Relaxed structures: WSi2N4 on GaGeTe

In the stack, the two sheets are strained by up to about 3% to share a cell.

The stack (Ga8Ge8N28Si14Te8W7), relaxed in r2SCAN+rVV10:
73
Lattice="7.8822 0 0 -3.9411 6.8262 0 0 0 32.7661" pbc="T T F"
Te 0 2.275 6.948
Te 3.941 2.275 6.949
Te -1.971 5.688 6.949
Te 1.97 5.688 6.948
Ga 1.97 1.137 8.259
Ga 5.912 1.138 8.259
Ga 0 4.551 8.259
Ga 3.94 4.551 8.259
Ge 1.97 1.137 10.674
Ge 5.912 1.138 10.673
Ge 0 4.551 10.674
Ge 3.94 4.551 10.674
Ge 3.942 0.001 11.507
Ge 7.881 0 11.508
Ge 1.97 3.412 11.508
Ge 5.911 3.413 11.506
Ga 3.943 0.002 13.921
Ga 7.88 0 13.923
Ga 1.97 3.412 13.923
Ga 5.91 3.412 13.919
Te -0.006 2.277 15.23
Te 3.942 2.276 15.232
Te -1.967 5.689 15.224
Te 1.969 5.685 15.232
N 3.688 0.817 18.846
N 5.941 2.771 18.843
N 3.125 3.748 18.845
N 0.31 4.72 18.844
N 0.877 1.794 18.853
N -2.507 5.696 18.859
N 2.564 6.673 18.851
Si 2.001 0.494 19.312
Si -0.814 1.471 19.308
Si 4.252 2.445 19.303
Si 1.437 3.421 19.308
Si -1.379 4.395 19.308
Si 3.688 5.372 19.311
Si 0.874 6.345 19.307
N 2 0.495 21.05
N -0.816 1.472 21.047
N 4.251 2.446 21.044
N 1.436 3.422 21.047
N -1.378 4.395 21.047
N 3.686 5.371 21.049
N 0.873 6.345 21.046
W 0.31 0.171 22.28
W 5.377 1.146 22.278
W 2.562 2.121 22.279
W -0.253 3.096 22.279
W 4.814 4.071 22.279
W 1.999 5.046 22.28
W -0.816 6.021 22.28
N 1.999 0.495 23.511
N -0.816 1.471 23.511
N 4.251 2.446 23.51
N 1.436 3.421 23.511
N -1.379 4.396 23.511
N 3.688 5.371 23.511
N 0.873 6.347 23.511
Si 4.251 2.445 25.25
Si 1.999 0.495 25.25
Si -0.816 1.47 25.25
Si 1.436 3.42 25.25
Si -1.379 4.396 25.25
Si 3.688 5.371 25.25
Si 0.873 6.346 25.25
N 3.688 0.82 25.711
N 0.873 1.795 25.711
N 5.94 2.77 25.711
N 3.125 3.745 25.711
N 0.31 4.721 25.711
N -2.505 5.696 25.711
N 2.562 6.671 25.711
